Trigonal Nb2CoAl3 from first principles

This crystal was derived from Ta2CoAl3 (R-3m; itself a constructed crystal) by replacing Ta by Nb.

Structure relaxed by r2SCAN in the program VASP. Also run on that structure: the hybrid HSE06 (VASP) and RPA@r2SCAN (VASP). Relaxed separately: the machine-learned potential SevenNet-l3i5.

Computing times, on virtual CPUs of a shared AMD EPYC server
Method | k-points | One run
r2SCAN (VASP) | 9×9×9 | not given
r2SCAN (GPAW) | 9×9×9 | 2.4 min on 6 CPUs
v2-sregTM (VASP) | 9×9×9 | not given
LAK (VASP) | 9×9×9 | not given
HSE06 (VASP) | 8×8×8 | not given
RPA@r2SCAN (VASP) | n/a | not given
SevenNet-l3i5 | n/a | under 1 s on 1 CPU
One run is the wall time to compute the 6-atom cell from scratch, at fixed geometry with those k-points, plus any analysis of its bands, orbitals and charges, which differs between methods. HSE06 (VASP) takes its exact exchange from every second k-point along each axis. The RPA's time for a cell covers about twenty starts of its program, on the primitive cell and several k-meshes, which count as one run.

The properties listed below are for a state with no moment on Co. The RPA's numerical error is about 5 meV per atom in a crystal with a clear gap and 15 in one without, or at times three times that, so it doesn't resolve smaller differences. Its formation energies count from magnetic elements whose own energies can be 0.1 to 0.2 eV per atom off. HSE06 tends to make a metal's bands too wide and its moments too large, so a GGA is often nearer to measurement. The density of states is a broadened average over interpolated bands, and can be 20% or more from the value at the Fermi level itself.

Property | Method and value
Formation energy (eV/atom) | r2SCAN gives −0.467, RPA@r2SCAN gives −0.432, SevenNet-l3i5 gives −0.470
Volume per atom (Å³) | r2SCAN gives 14.68, SevenNet-l3i5 gives 14.87
Bulk modulus (GPa) | SevenNet-l3i5 gives 162
Density of states at E_F (states/eV per atom) | r2SCAN gives 0.77, HSE06 gives 0.51

It has no band gap in r2SCAN, and the states at the Fermi level are mainly Co d and Nb d. It has none in HSE06 either.

At 0 K, SevenNet-l3i5 finds no imaginary vibration in a supercell of 48 atoms.

The crystal is trigonal (R-3m). Its primitive cell in POSCAR format:
Nb2CoAl3
1.0
2.5521 1.4734 3.9048
-2.5521 1.4734 3.9048
0 -2.9469 3.9048
Al Co Nb
3 1 2
Direct
0 0 0.5
0.5 0 0
0 0.5 0
0 0 0
0.3783 0.3783 0.3783
0.6217 0.6217 0.6217